Relaxed structures: LaIrSbO6

The Sb and Ir atoms of LaIrSbO6 were arranged in different patterns on the sites that they share. All patterns used one cell of 18 atoms with 4 of these sites, and the atoms and the lattice relaxed.

LaIrSbO6 (P-31c), spin-polarized, relaxed in PBEsol (VASP):
{"group": "P-31c", "cell": {"a": 5.308, "c": 10.22}, "sites": [["Ir", "2c", "1/3", "2/3", 0.25], ["La", "2b", 0, 0, 0], ["O", "12i", 0.0033, 0.3636, 0.1443], ["Sb", "2d", "1/3", "2/3", 0.75]]}

LaIrSbO6 (P-31m), spin-polarized, relaxed in PBEsol (VASP):
{"group": "P-31m", "cell": {"a": 5.296, "c": 10.334}, "sites": [["Ir", "2d", "1/3", "2/3", 0.5], ["La", "2e", 0, 0, 0.2753], ["O", "6k", 0, 0.3647, 0.3951], ["O", "6k", 0, 0.3713, 0.8926], ["Sb", "2c", "1/3", "2/3", 0]]}
